Relaxed structures from a DFT study of an adlayer of MoCp on Si-terminated Mo3Si(110)

They can include metastable forms and reference structures, such as a clean host or a free molecule. Learned potentials proposed many of the starting structures, and made any amorphous part.

A slab (C25H25Mo53Si24), relaxed in rev-vdW-DF2 with the first 32 atoms held:
127
Lattice="11.9807 0 0 -3.9936 11.2955 0 0 0 27.5" pbc="T T F"
Si 5.99 0 6
Si 9.984 1.412 6
Si 1.997 2.824 6
Si 5.99 4.236 6
Si -1.997 5.648 6
Si 1.997 7.06 6
Si 5.99 8.472 6
Si -1.997 9.884 6
Mo 0.499 0.706 6.865
Mo 3.494 0.706 6.865
Mo -0.499 3.53 6.865
Mo 8.486 3.53 6.865
Mo 4.493 6.354 6.865
Mo 7.488 6.354 6.865
Mo 0.499 9.178 6.865
Mo 3.494 9.178 6.865
Mo 7.987 0.706 7.729
Mo 5.99 2.118 7.729
Mo 3.994 3.53 7.729
Mo 1.997 4.942 7.729
Mo 0 6.354 7.729
Mo -1.997 7.766 7.729
Mo 7.987 9.178 7.729
Mo 5.99 10.589 7.729
Mo 1.498 2.118 8.594
Mo 10.483 2.118 8.594
Mo 6.489 4.942 8.594
Mo 9.485 4.942 8.594
Mo 2.496 7.766 8.594
Mo 5.491 7.766 8.594
Mo -1.498 10.589 8.594
Mo 1.498 10.589 8.594
Si 3.998 5.646 9.43
Si 7.975 7.065 9.423
Si 0.01 8.493 9.432
Si -3.97 11.289 9.422
Si 3.98 1.401 9.451
Si 7.968 2.824 9.452
Si 0.006 4.23 9.45
Si 3.979 9.883 9.45
Mo 9.45 0.688 10.279
Mo 5.438 3.456 10.324
Mo 2.53 3.596 10.34
Mo 1.461 6.328 10.343
Mo -1.477 6.351 10.289
Mo 6.536 9.259 10.301
Mo 6.503 0.746 10.415
Mo -2.523 9.075 10.367
Mo 0.011 2.092 11.088
Mo 8.007 4.95 11.127
Mo 5.987 6.347 11.131
Mo 3.984 7.747 11.135
Mo 1.98 0.664 11.168
Mo 9.981 3.519 11.165
Mo 2 9.197 11.179
Mo -0.006 10.605 11.19
Mo 3.501 5.031 12.047
Mo -0.452 7.782 12.034
Mo 4.459 10.604 12.047
Mo 0.493 4.881 12.111
Mo 8.411 7.627 12.112
Mo 7.545 10.659 12.06
Mo 4.396 2.031 12.188
Mo 7.52 2.234 12.18
Si 5.926 8.574 12.631
Si 5.962 4.276 12.707
Si 9.944 1.393 12.753
Si 2 2.826 12.779
Si -1.911 5.63 12.79
Si 1.978 7.058 12.855
Si -2.082 9.733 12.863
Si 6.06 0.033 12.972
Mo 0.571 9.263 13.625
Mo -0.348 2.955 13.751
Mo 3.377 9.013 13.81
H 7.128 7.022 14.069
Mo 5.902 2.322 14.22
Mo -1.873 7.546 14.488
C 7.918 7.118 14.821
H 8.524 4.977 14.98
H 0.802 8.125 15.142
H 6.027 9.868 15.11
C 8.643 5.995 15.342
H 5.382 7.226 15.377
C 5.07 9.462 15.414
H -0.753 10.637 15.355
H 0.912 0.776 15.476
C 4.726 8.077 15.535
H 7.874 9.28 15.468
C 0.356 1.702 15.605
H 3.889 4.24 15.586
C 8.24 8.271 15.617
H 7.862 0.025 15.701
H 10.202 1.009 15.704
C 10.92 1.825 15.709
C 0.916 3.017 15.712
H 1.972 3.261 15.714
C -0.143 8.457 15.739
C 3.93 10.235 15.735
C 10.603 3.206 15.838
C -0.149 3.946 15.849
C 4.617 3.494 15.895
H 9.601 3.606 15.944
H -0.049 5.024 15.929
H 3.441 1.585 15.958
C 3.371 8.008 15.952
C 4.388 2.103 16.071
H 6.471 4.733 16.117
C 2.877 9.341 16.087
C -0.403 9.879 16.064
C 5.996 3.756 16.15
H 2.819 7.094 16.157
C 5.631 1.497 16.431
C 9.419 6.461 16.442
C 6.62 2.525 16.491
H 1.913 9.634 16.483
C 9.15 7.856 16.613
H 5.768 0.452 16.682
H 7.667 2.39 16.757
C 0.164 7.848 17.046
H -1.9 5.867 17.066
H 0.511 6.823 17.173
H -2.365 8.5 17.352
C -0.339 10.044 17.432
C 0.022 8.789 18.036
H -0.564 10.964 17.972
H 0.172 8.623 19.102

A slab (C25H25Mo53Si24), relaxed in rev-vdW-DF2 with the first 32 atoms held:
127
Lattice="11.9807 0 0 -3.9936 11.2955 0 0 0 27.5" pbc="T T F"
Si 5.99 0 6
Si 9.984 1.412 6
Si 1.997 2.824 6
Si 5.99 4.236 6
Si -1.997 5.648 6
Si 1.997 7.06 6
Si 5.99 8.472 6
Si -1.997 9.884 6
Mo 0.499 0.706 6.865
Mo 3.494 0.706 6.865
Mo -0.499 3.53 6.865
Mo 8.486 3.53 6.865
Mo 4.493 6.354 6.865
Mo 7.488 6.354 6.865
Mo 0.499 9.178 6.865
Mo 3.494 9.178 6.865
Mo 7.987 0.706 7.729
Mo 5.99 2.118 7.729
Mo 3.994 3.53 7.729
Mo 1.997 4.942 7.729
Mo 0 6.354 7.729
Mo -1.997 7.766 7.729
Mo 7.987 9.178 7.729
Mo 5.99 10.589 7.729
Mo 1.498 2.118 8.594
Mo 10.483 2.118 8.594
Mo 6.489 4.942 8.594
Mo 9.485 4.942 8.594
Mo 2.496 7.766 8.594
Mo 5.491 7.766 8.594
Mo -1.498 10.589 8.594
Mo 1.498 10.589 8.594
Si -0.007 0.023 9.435
Si 7.997 2.821 9.424
Si -0.002 4.216 9.429
Si 3.988 5.637 9.445
Si 0.024 8.471 9.434
Si 3.985 9.865 9.445
Si 3.976 1.412 9.46
Si 7.976 7.062 9.452
Mo 9.395 0.63 10.346
Mo 6.477 0.698 10.316
Mo 5.477 3.49 10.314
Mo 1.454 6.262 10.321
Mo -1.452 6.422 10.332
Mo -2.508 9.137 10.294
Mo 6.537 9.242 10.324
Mo 2.537 3.567 10.401
Mo 1.977 0.71 11.14
Mo 8 4.958 11.114
Mo 0.003 10.564 11.137
Mo 0.015 2.106 11.164
Mo 9.988 3.505 11.171
Mo 5.969 6.357 11.169
Mo 3.971 7.744 11.156
Mo 1.993 9.167 11.17
Mo 7.509 2.163 12.042
Mo 4.473 2.1 12.097
Mo 0.426 4.803 12.084
Mo 3.527 5.027 12.136
Mo -0.48 7.819 12.064
Mo 8.458 7.781 12.073
Mo 7.547 10.636 12.054
Mo 4.397 10.51 12.178
Si -2.004 5.755 12.747
Si 1.891 7.005 12.726
Si 6.02 8.501 12.728
Si -2.003 9.861 12.725
Si 9.993 1.322 12.773
Si 6.037 4.209 12.815
Si 5.955 0.052 12.857
Si 2.111 2.877 12.964
Mo 8.702 3.571 13.587
Mo 3.296 0.467 13.723
Mo 7.614 5.991 13.835
H 4.687 6.018 14.219
Mo 8.051 0.938 14.319
Mo 1.793 5.169 14.426
H -0.738 4.452 14.585
C 3.894 5.81 14.938
H 0.36 2.056 14.951
H 3.002 7.856 15.218
H 1.138 9.948 15.299
H 4.191 3.645 15.428
H 8.091 8.563 15.444
H -1.419 9.188 15.373
H 10.752 0.13 15.453
C -0.168 4.173 15.486
H -1.957 6.682 15.503
C 3.018 6.803 15.492
H 4.874 9.494 15.465
C -1.063 10.208 15.496
C 0.297 10.611 15.484
C 3.674 4.579 15.64
C 8.961 6.509 15.647
C 7.948 7.5 15.622
C 0.174 2.784 15.738
H 1.045 0.082 15.83
C 2.128 0.065 15.752
C 9.725 0.245 15.789
C 4.339 0.726 15.772
H 5.237 1.332 15.844
C 4.738 10.519 15.797
C 3.002 1.177 15.935
C 8.339 5.232 15.878
C 6.696 6.854 15.859
H 5.73 7.346 15.919
C 6.933 5.466 16.034
H 8.873 4.306 16.111
H 2.669 2.183 16.157
H 6.184 4.711 16.25
C 9.153 1.44 16.332
C 3.547 11.081 16.343
C 2.246 6.171 16.506
H 2.621 10.552 16.537
H 9.707 2.348 16.551
C 2.653 4.806 16.598
C 7.801 1.148 16.667
C -0.467 4.744 16.786
H -0.787 5.765 16.98
H 7.096 1.844 17.116
C 0.168 2.567 17.107
H 1.472 6.639 17.107
H 2.189 4.066 17.246
H 0.405 1.635 17.618
C -0.241 3.781 17.753
H -0.345 3.92 18.83

A slab (C30H30Mo54Si24), relaxed in rev-vdW-DF2 with the first 32 atoms held:
138
Lattice="11.9807 0 0 -3.9936 11.2955 0 0 0 27.5" pbc="T T F"
Si 5.99 0 6
Si 9.984 1.412 6
Si 1.997 2.824 6
Si 5.99 4.236 6
Si -1.997 5.648 6
Si 1.997 7.06 6
Si 5.99 8.472 6
Si -1.997 9.884 6
Mo 0.499 0.706 6.865
Mo 3.494 0.706 6.865
Mo -0.499 3.53 6.865
Mo 8.486 3.53 6.865
Mo 4.493 6.354 6.865
Mo 7.488 6.354 6.865
Mo 0.499 9.178 6.865
Mo 3.494 9.178 6.865
Mo 7.987 0.706 7.729
Mo 5.99 2.118 7.729
Mo 3.994 3.53 7.729
Mo 1.997 4.942 7.729
Mo 0 6.354 7.729
Mo -1.997 7.766 7.729
Mo 7.987 9.178 7.729
Mo 5.99 10.589 7.729
Mo 1.498 2.118 8.594
Mo 10.483 2.118 8.594
Mo 6.489 4.942 8.594
Mo 9.485 4.942 8.594
Mo 2.496 7.766 8.594
Mo 5.491 7.766 8.594
Mo -1.498 10.589 8.594
Mo 1.498 10.589 8.594
Si 4.01 1.402 9.428
Si 7.996 2.833 9.443
Si -0.001 4.254 9.422
Si 4.02 5.687 9.421
Si 7.972 7.086 9.447
Si 0.023 8.495 9.428
Si 3.989 9.872 9.446
Si -3.981 11.282 9.448
Mo 2.534 3.559 10.246
Mo -1.462 6.412 10.249
Mo 9.447 0.639 10.317
Mo 6.545 0.781 10.33
Mo 5.443 3.491 10.337
Mo 1.49 6.303 10.38
Mo -2.518 9.111 10.365
Mo 6.533 9.259 10.36
Mo 0.031 2.131 11.094
Mo 9.996 3.524 11.148
Mo 8 4.973 11.134
Mo 2.026 0.729 11.156
Mo 6.019 6.409 11.196
Mo 3.989 7.803 11.195
Mo 2.018 9.198 11.18
Mo -0.003 10.621 11.155
Mo 3.533 4.983 11.977
Mo -0.37 7.818 12.03
Mo 4.478 2.085 12.135
Mo 7.499 2.212 12.063
Mo 0.506 4.814 12.087
Mo 8.514 7.646 12.179
Mo 4.436 10.577 12.189
Mo 7.592 10.726 12.218
Si -1.877 5.633 12.647
Si 9.992 1.474 12.685
Si 2.114 2.83 12.72
Si 6.002 4.324 12.774
Si 5.969 8.61 12.769
Si -1.963 9.819 12.836
Si 1.987 11.28 12.761
Si 2.021 6.996 12.935
Mo 0.337 9.527 13.935
H 7.338 6.802 14.031
Mo 4.398 6.253 14.068
Mo 5.959 10.931 14.244
Mo -1.752 7.511 14.252
Mo 4.203 3.593 14.358
Mo 1.918 4.673 14.362
H 0.297 2.151 14.697
C 8.153 7.002 14.742
H 3.676 0.978 14.864
H -1.054 4.46 14.909
H 3.561 8.89 14.999
H 8.88 4.908 15.108
H 5.563 1.982 15.151
H 6.174 8.499 15.236
H 8.026 9.198 15.207
C 4.018 0.05 15.324
C 0.59 3.008 15.301
H 6.278 0.211 15.37
H 7.432 3.768 15.367
C -0.131 4.221 15.421
C 8.925 5.961 15.361
C 5.421 7.787 15.517
C 4.022 8.02 15.455
C 8.428 8.219 15.46
C 1.384 10.926 15.512
H 10.165 2.418 15.555
C 10.007 1.388 15.846
C -0.828 10.321 15.803
H -1.912 10.378 15.829
H 7.788 1.312 15.892
C 8.729 0.793 16.044
C 5.55 2.735 15.961
C 1.745 3.096 16.138
C 5.651 6.522 16.096
C 3.381 6.899 16.059
C 1.351 9.63 16.081
C 11.001 0.441 16.24
C 6.751 3.508 16.171
H 2.316 6.817 16.231
H 0.094 0.6 16.265
H 2.453 2.293 16.33
C 0.589 5.074 16.315
H 6.602 6.049 16.291
C -0.001 9.245 16.262
C 4.395 5.956 16.418
H 2.203 9.056 16.416
C 9.634 6.537 16.452
C -2.679 7.909 16.529
H 0.311 6.084 16.6
C 4.928 10.788 16.551
C 6.328 10.559 16.658
C 1.722 4.362 16.781
H -0.306 8.347 16.781
H 4.151 10.093 16.847
H 4.286 5 16.922
H -1.697 5.995 17.133
H 6.791 9.663 17.062
C 4.977 2.507 17.271
H -2.307 8.614 17.267
H 4.123 1.874 17.504
C 6.85 3.813 17.517
H 2.442 4.712 17.512
H 7.627 4.416 17.988
C 5.747 3.199 18.195
H 5.556 3.254 19.267

A slab (C30H30Mo54Si24), relaxed in rev-vdW-DF2 with the first 32 atoms held:
138
Lattice="11.9807 0 0 -3.9936 11.2955 0 0 0 27.5" pbc="T T F"
Si 5.99 0 6
Si 9.984 1.412 6
Si 1.997 2.824 6
Si 5.99 4.236 6
Si -1.997 5.648 6
Si 1.997 7.06 6
Si 5.99 8.472 6
Si -1.997 9.884 6
Mo 0.499 0.706 6.865
Mo 3.494 0.706 6.865
Mo -0.499 3.53 6.865
Mo 8.486 3.53 6.865
Mo 4.493 6.354 6.865
Mo 7.488 6.354 6.865
Mo 0.499 9.178 6.865
Mo 3.494 9.178 6.865
Mo 7.987 0.706 7.729
Mo 5.99 2.118 7.729
Mo 3.994 3.53 7.729
Mo 1.997 4.942 7.729
Mo 0 6.354 7.729
Mo -1.997 7.766 7.729
Mo 7.987 9.178 7.729
Mo 5.99 10.589 7.729
Mo 1.498 2.118 8.594
Mo 10.483 2.118 8.594
Mo 6.489 4.942 8.594
Mo 9.485 4.942 8.594
Mo 2.496 7.766 8.594
Mo 5.491 7.766 8.594
Mo -1.498 10.589 8.594
Mo 1.498 10.589 8.594
Si 0.037 0.002 9.438
Si 3.991 1.402 9.448
Si 7.955 2.819 9.435
Si 0.024 4.238 9.439
Si 3.999 5.661 9.424
Si 0.013 8.507 9.44
Si 3.981 9.857 9.428
Si 7.973 7.069 9.453
Mo 9.454 0.663 10.237
Mo 5.444 3.456 10.348
Mo 2.562 3.593 10.29
Mo -1.497 6.383 10.27
Mo 6.552 9.247 10.307
Mo 6.513 0.73 10.411
Mo 1.434 6.31 10.388
Mo -2.53 9.081 10.359
Mo 0.007 2.129 11.147
Mo 9.997 3.551 11.103
Mo 2.012 0.72 11.171
Mo 8.002 4.961 11.151
Mo 5.993 6.338 11.154
Mo 3.979 7.733 11.153
Mo 2.015 9.199 11.187
Mo 0.024 10.625 11.234
Mo 3.527 5.008 12.033
Mo -0.449 7.785 12.037
Mo 4.448 10.61 12.036
Mo 7.541 10.686 12.039
Mo 7.551 2.25 12.102
Mo 0.444 4.86 12.137
Mo 4.495 2.014 12.17
Mo 8.397 7.656 12.246
Si 9.931 1.412 12.615
Si 5.89 8.604 12.645
Si 2.048 2.882 12.669
Si -2.019 9.829 12.749
Si 5.99 4.232 12.764
Si -1.949 5.686 12.761
Si 1.96 7.089 12.874
Si 6.098 0.048 13.053
Mo 0.573 9.21 13.706
H 7.264 7.524 13.936
Mo 3.451 9.01 13.895
Mo 8.357 0.757 14.419
Mo 6.037 2.312 14.405
Mo -0.067 6.285 14.43
H 10.271 3.051 14.513
Mo -1.748 8.103 14.584
C 8.053 7.33 14.741
H 3.591 4.09 14.754
H 7.861 5.109 14.885
H 5.45 6.858 14.948
H 1.701 0.056 14.959
H 3.167 1.458 15.019
H 11.399 0.665 15.147
C 9.853 2.302 15.178
H 0.198 3.295 15.247
H 2.858 6.342 15.262
C 4.702 7.564 15.305
H 0.136 10.336 15.341
C 4.171 3.421 15.382
C 7.945 6.058 15.416
C 3.964 2.021 15.485
C 3.326 7.291 15.464
C 10.469 1.058 15.553
H 8.025 9.401 15.637
C 0.091 4.263 15.722
C 4.932 8.902 15.728
H 5.898 9.381 15.701
H 9.855 4.64 15.845
C 8.146 8.332 15.788
C -0.808 9.826 15.764
C -1.908 10.817 15.828
C 8.664 2.459 15.955
H 8.08 3.37 16.018
C -1.114 4.962 16.023
C 2.686 8.466 15.989
C 5.288 3.776 16.182
H 2.21 4.747 16.171
C 1.168 5.047 16.198
C 3.692 9.451 16.179
H 5.692 4.777 16.315
H 1.653 8.568 16.288
C 4.95 1.501 16.381
C 9.655 0.458 16.528
H 3.519 10.415 16.637
H 5.027 0.472 16.723
C -0.771 6.188 16.668
C 8.536 1.29 16.774
C 5.746 2.593 16.816
C 0.647 6.226 16.782
C 7.957 6.274 16.793
C 8.103 7.665 17.029
H 5.858 10.812 17.029
H -1.472 6.898 17.105
C -2.335 10.952 17.124
C -0.613 9.445 17.18
H 1.232 6.971 17.306
H 0.841 0.292 17.465
H 7.773 1.087 17.517
H 6.55 2.559 17.541
H 7.935 5.505 17.567
H 0.142 8.761 17.555
H 8.176 8.144 18.005
C -1.534 10.101 17.96
H -1.651 9.983 19.037

A slab (C30H30Mo54Si24), relaxed in rev-vdW-DF2 with the first 32 atoms held:
138
Lattice="11.9807 0 0 -3.9936 11.2955 0 0 0 27.5" pbc="T T F"
Si 5.99 0 6
Si 9.984 1.412 6
Si 1.997 2.824 6
Si 5.99 4.236 6
Si -1.997 5.648 6
Si 1.997 7.06 6
Si 5.99 8.472 6
Si -1.997 9.884 6
Mo 0.499 0.706 6.865
Mo 3.494 0.706 6.865
Mo -0.499 3.53 6.865
Mo 8.486 3.53 6.865
Mo 4.493 6.354 6.865
Mo 7.488 6.354 6.865
Mo 0.499 9.178 6.865
Mo 3.494 9.178 6.865
Mo 7.987 0.706 7.729
Mo 5.99 2.118 7.729
Mo 3.994 3.53 7.729
Mo 1.997 4.942 7.729
Mo 0 6.354 7.729
Mo -1.997 7.766 7.729
Mo 7.987 9.178 7.729
Mo 5.99 10.589 7.729
Mo 1.498 2.118 8.594
Mo 10.483 2.118 8.594
Mo 6.489 4.942 8.594
Mo 9.485 4.942 8.594
Mo 2.496 7.766 8.594
Mo 5.491 7.766 8.594
Mo -1.498 10.589 8.594
Mo 1.498 10.589 8.594
Si 0.014 0.012 9.44
Si 4.013 1.405 9.433
Si 0.005 4.241 9.423
Si 4.005 5.669 9.422
Si 7.985 7.073 9.439
Si 0.021 8.498 9.441
Si 3.981 9.877 9.434
Si 7.976 2.823 9.454
Mo 9.421 0.664 10.309
Mo 5.456 3.473 10.347
Mo 2.521 3.569 10.265
Mo -1.45 6.418 10.266
Mo 6.548 9.255 10.303
Mo 6.54 0.76 10.387
Mo 1.471 6.3 10.357
Mo -2.512 9.108 10.361
Mo 0.01 2.125 11.146
Mo 10 3.551 11.121
Mo 8.005 4.973 11.139
Mo 6.008 6.372 11.149
Mo 2.013 0.725 11.15
Mo 3.978 7.793 11.155
Mo 2.01 9.217 11.173
Mo -0.005 10.632 11.168
Mo 3.573 4.996 12.016
Mo 7.56 10.629 12.05
Mo 4.455 2.08 12.119
Mo 0.511 4.832 12.095
Mo -0.388 7.845 12.092
Mo 4.466 10.548 12.14
Mo 7.564 2.24 12.226
Mo 8.467 7.666 12.173
Si 10.038 1.425 12.676
Si 2.108 2.862 12.738
Si -1.887 5.664 12.658
Si 5.948 8.47 12.69
Si 5.987 4.322 12.819
Si 2.022 7.029 12.84
Si -2.042 9.829 12.809
Si 2.07 11.264 12.87
Mo 4.281 6.619 14.005
Mo 0.153 9.702 13.968
H 7.212 6.687 14.108
Mo 8.305 0.77 14.225
Mo -1.892 7.54 14.273
Mo 4.191 3.593 14.374
Mo 2.004 4.784 14.358
H -0.935 4.062 14.6
H 3.212 9.321 14.597
H 3.011 1.084 14.709
C 8.015 6.926 14.809
H 8.874 4.882 15.14
C 3.702 8.507 15.126
H 5.822 9.146 15.053
C 3.49 0.242 15.211
H 5.657 0.803 15.23
H 0.813 2.091 15.211
C -0.066 4.159 15.242
C 5.111 8.375 15.31
H 7.771 9.111 15.283
C 4.889 0.072 15.427
H 10.754 2.135 15.444
H 6.009 2.615 15.424
C 8.862 5.935 15.408
C 8.246 8.162 15.506
C 0.856 3.119 15.568
C 9.888 1.592 15.781
H -0.079 6.321 15.839
C 3.074 7.441 15.828
H -2.242 10.299 15.821
C -1.166 10.416 15.778
C 0.357 5.329 15.94
H 2.001 7.338 15.926
H 6.674 10.799 15.884
C 9.839 0.19 16.036
H 8.362 3.198 16.142
C 5.346 7.203 16.077
C 1.099 10.134 16.099
C 8.639 2.151 16.157
C 5.475 3.194 16.205
H 6.893 4.922 16.256
C -0.171 9.535 16.312
C 4.096 6.617 16.382
H 6.3 6.839 16.426
H 2.051 9.747 16.441
C 1.825 3.642 16.469
C 9.559 6.556 16.483
C 9.174 7.912 16.549
C 7.817 1.09 16.636
C 4.572 11.183 16.574
C 1.498 5.002 16.712
C 6.205 4.291 16.804
H -0.337 8.616 16.862
H 4.236 10.206 16.906
H 2.63 3.095 16.951
H 3.992 5.712 16.969
H 6.825 1.204 17.062
H -1.731 6.059 17.157
H 4.18 1.639 17.254
C 4.763 2.555 17.308
H -2.453 8.634 17.277
H 2.018 5.663 17.396
C 5.873 4.382 18.14
C 4.974 3.307 18.45
H 6.231 5.133 18.843
H 4.544 3.104 19.43

A slab (C30H30Mo54Si24), relaxed in rev-vdW-DF2 with the first 32 atoms held:
138
Lattice="11.9807 0 0 -3.9936 11.2955 0 0 0 27.5" pbc="T T F"
Si 5.99 0 6
Si 9.984 1.412 6
Si 1.997 2.824 6
Si 5.99 4.236 6
Si -1.997 5.648 6
Si 1.997 7.06 6
Si 5.99 8.472 6
Si -1.997 9.884 6
Mo 0.499 0.706 6.865
Mo 3.494 0.706 6.865
Mo -0.499 3.53 6.865
Mo 8.486 3.53 6.865
Mo 4.493 6.354 6.865
Mo 7.488 6.354 6.865
Mo 0.499 9.178 6.865
Mo 3.494 9.178 6.865
Mo 7.987 0.706 7.729
Mo 5.99 2.118 7.729
Mo 3.994 3.53 7.729
Mo 1.997 4.942 7.729
Mo 0 6.354 7.729
Mo -1.997 7.766 7.729
Mo 7.987 9.178 7.729
Mo 5.99 10.589 7.729
Mo 1.498 2.118 8.594
Mo 10.483 2.118 8.594
Mo 6.489 4.942 8.594
Mo 9.485 4.942 8.594
Mo 2.496 7.766 8.594
Mo 5.491 7.766 8.594
Mo -1.498 10.589 8.594
Mo 1.498 10.589 8.594
Si 0.032 0.01 9.438
Si 7.961 2.818 9.44
Si 0.016 4.231 9.442
Si 4 5.656 9.421
Si 7.975 7.063 9.447
Si 0.017 8.51 9.443
Si 3.982 9.866 9.431
Si 3.993 1.399 9.456
Mo 9.455 0.665 10.262
Mo 5.445 3.452 10.343
Mo 2.563 3.586 10.29
Mo -1.478 6.398 10.274
Mo -2.534 9.084 10.332
Mo 6.552 9.254 10.299
Mo 6.52 0.739 10.403
Mo 1.435 6.304 10.37
Mo 9.998 3.544 11.125
Mo 8.007 4.959 11.149
Mo 5.993 6.335 11.145
Mo 3.987 7.739 11.143
Mo 2.01 0.711 11.177
Mo 0.003 2.125 11.16
Mo 2.019 9.193 11.189
Mo 0.027 10.621 11.241
Mo 3.532 5.004 12.02
Mo -0.446 7.815 12.04
Mo 7.534 10.682 12.048
Mo 7.547 2.259 12.117
Mo 0.464 4.87 12.142
Mo 4.445 10.603 12.065
Mo 4.474 2.022 12.195
Mo 8.404 7.635 12.207
Si 5.914 8.606 12.636
Si 9.913 1.41 12.667
Si 2.052 2.87 12.674
Si -1.931 5.697 12.738
Si -2.045 9.815 12.707
Si 5.988 4.233 12.755
Si 1.954 7.046 12.826
Si 6.081 0.068 12.991
H 7.292 7.198 13.773
Mo 0.719 9.163 13.806
Mo 3.435 8.908 13.89
Mo 8.271 0.722 14.447
Mo 5.96 2.344 14.422
Mo -0.131 6.366 14.418
C 8.037 7.133 14.643
Mo -1.855 8.165 14.568
H -1.083 11.181 14.645
H 10.668 2.567 14.721
H 3.296 3.892 14.816
H 5.709 6.929 14.766
H 7.93 4.915 14.856
H 3.22 6.023 14.944
H 0.474 3.422 15.196
C 3.546 7.01 15.245
C 4.869 7.495 15.151
C 10.009 1.943 15.313
C -0.808 10.374 15.323
H 11.132 0.007 15.389
C 4.053 3.44 15.448
C 7.932 5.882 15.358
H 7.736 9.206 15.401
H 9.923 4.417 15.454
C 7.937 8.166 15.648
H 1.345 10.903 15.615
C 10.288 0.602 15.735
H 3.24 1.388 15.729
C 0.175 4.35 15.675
C 4.907 8.787 15.735
C -1.147 4.863 15.811
H 5.522 5.1 15.807
H 5.792 9.393 15.782
C 4.038 2.099 15.894
C 5.23 4.066 15.936
C 2.76 8.005 15.91
C 0.521 10.242 15.883
C 8.826 2.373 15.994
H 8.411 3.369 15.966
H 1.717 7.92 16.157
C 3.6 9.101 16.214
C 1.058 5.266 16.305
C -1.736 9.779 16.263
H 2.129 5.137 16.417
H -2.762 10.126 16.351
C -1.074 6.102 16.521
C 9.311 0.243 16.69
C 5.203 1.892 16.691
C 5.928 3.109 16.716
C 7.766 6.151 16.716
H 3.286 10.001 16.73
C 8.399 1.304 16.839
C 0.29 6.33 16.837
H -1.918 6.692 16.874
C 7.784 7.555 16.907
H 5.434 0.986 17.24
C 0.365 9.639 17.177
H 6.833 3.306 17.28
H 5.281 10.615 17.253
H 0.649 7.151 17.443
C -0.969 9.37 17.409
H 7.572 1.315 17.539
H 7.698 5.416 17.518
H 7.694 8.07 17.864
H 1.182 9.413 17.864
H -1.385 8.899 18.301

A slab (C35H35Mo55Si24), relaxed in rev-vdW-DF2 with the first 32 atoms held:
149
Lattice="11.9807 0 0 -3.9936 11.2955 0 0 0 27.5" pbc="T T F"
Si 5.99 0 6
Si 9.984 1.412 6
Si 1.997 2.824 6
Si 5.99 4.236 6
Si -1.997 5.648 6
Si 1.997 7.06 6
Si 5.99 8.472 6
Si -1.997 9.884 6
Mo 0.499 0.706 6.865
Mo 3.494 0.706 6.865
Mo -0.499 3.53 6.865
Mo 8.486 3.53 6.865
Mo 4.493 6.354 6.865
Mo 7.488 6.354 6.865
Mo 0.499 9.178 6.865
Mo 3.494 9.178 6.865
Mo 7.987 0.706 7.729
Mo 5.99 2.118 7.729
Mo 3.994 3.53 7.729
Mo 1.997 4.942 7.729
Mo 0 6.354 7.729
Mo -1.997 7.766 7.729
Mo 7.987 9.178 7.729
Mo 5.99 10.589 7.729
Mo 1.498 2.118 8.594
Mo 10.483 2.118 8.594
Mo 6.489 4.942 8.594
Mo 9.485 4.942 8.594
Mo 2.496 7.766 8.594
Mo 5.491 7.766 8.594
Mo -1.498 10.589 8.594
Mo 1.498 10.589 8.594
Si 4.006 1.409 9.436
Si 7.967 2.845 9.444
Si -0.002 4.243 9.434
Si 4.014 5.681 9.434
Si 0.009 8.464 9.431
Si 3.977 9.867 9.414
Si -3.981 11.277 9.448
Si 7.965 7.045 9.458
Mo 2.533 3.564 10.242
Mo 9.473 0.678 10.27
Mo 6.546 0.785 10.317
Mo -1.462 6.412 10.314
Mo -2.528 9.102 10.32
Mo 5.434 3.477 10.37
Mo 1.465 6.299 10.385
Mo 6.539 9.229 10.387
Mo 9.963 3.513 11.125
Mo 0.011 10.591 11.108
Mo 2.007 0.711 11.157
Mo -0.004 2.108 11.161
Mo 7.968 4.936 11.184
Mo 5.995 6.347 11.221
Mo 4.008 7.79 11.182
Mo 1.977 9.158 11.172
Mo 3.515 5.048 12.039
Mo 4.52 10.515 11.974
Mo 4.395 2.014 12.137
Mo 0.353 4.84 12.072
Mo -0.413 7.834 12.137
Mo 7.555 10.702 12.109
Mo 7.591 2.185 12.16
Mo 8.419 7.716 12.164
Si 2.033 2.957 12.655
Si 9.897 5.71 12.727
Si -1.95 9.815 12.713
Si 2.142 11.273 12.678
Si 9.944 1.376 12.782
Si 5.904 4.135 12.839
Si 1.996 7.05 12.9
Si 5.944 8.515 12.901
Mo 4.526 6.422 13.75
H 4.091 0.635 13.924
Mo 3.358 9.159 14.008
Mo -0.216 6.068 14.31
Mo 7.878 0.725 14.4
Mo -1.935 7.855 14.36
Mo 5.972 10.644 14.374
Mo 3.857 3.637 14.506
H -2.964 10.969 14.616
H 1.682 1.434 14.713
C 3.921 1.429 14.671
H 0.524 9.795 14.722
H 0.645 3.209 14.85
H 9.999 3.637 14.791
H 6.937 5.997 14.833
C 2.609 1.799 15.138
H 7.915 8.562 15.21
C 1.461 9.545 15.214
C 8.149 10.803 15.235
C -1.259 4.236 15.339
C 0.134 3.994 15.387
H 1.318 7.328 15.438
H 8.009 4.104 15.515
C 4.871 1.969 15.612
H 5.956 1.954 15.56
H 5.412 4.25 15.624
C 6.185 6.132 15.617
C 1.881 8.245 15.574
C 7.623 9.538 15.6
C 2.478 10.443 15.694
C 4.965 5.298 15.762
H 6.327 0.225 15.878
C 11.375 0.507 15.895
H -0.442 1.581 15.854
H 9.232 1.804 15.936
C 0.731 4.997 16.211
C -1.538 5.374 16.161
H -0.502 8.289 16.242
C 3.148 8.301 16.21
H -0.685 10.915 16.176
C 8.197 1.99 16.279
C 7.815 3.396 16.316
C 3.489 9.664 16.336
C 2.756 2.516 16.359
H 1.792 5.111 16.417
H 9.444 5.738 16.395
C -1.442 8.811 16.462
C 6.546 9.754 16.492
H 3.691 7.466 16.63
C 4.129 2.591 16.656
C -0.308 5.821 16.718
C -1.325 10.235 16.727
C 6.415 11.147 16.699
C 6.419 6.778 16.823
H 4.311 10.067 16.899
H 1.947 2.906 16.969
H 5.955 8.974 16.951
C 4.504 5.58 17.125
H 7.31 7.353 17.067
H 9.74 0.342 17.394
H -0.185 6.65 17.41
H 4.576 3.103 17.502
C 7.201 3.662 17.519
C -2.304 8.301 17.526
C 7.774 1.455 17.581
H 3.599 5.178 17.579
C 5.372 6.459 17.737
H -2.54 7.26 17.729
H 6.821 4.622 17.846
C -2.118 10.564 17.807
H 7.872 0.434 17.936
H 1.733 0.267 18.22
C 7.162 2.456 18.293
C -2.73 9.367 18.297
H 5.278 6.848 18.752
H 8.572 9.305 19.149
H 6.718 2.351 19.283
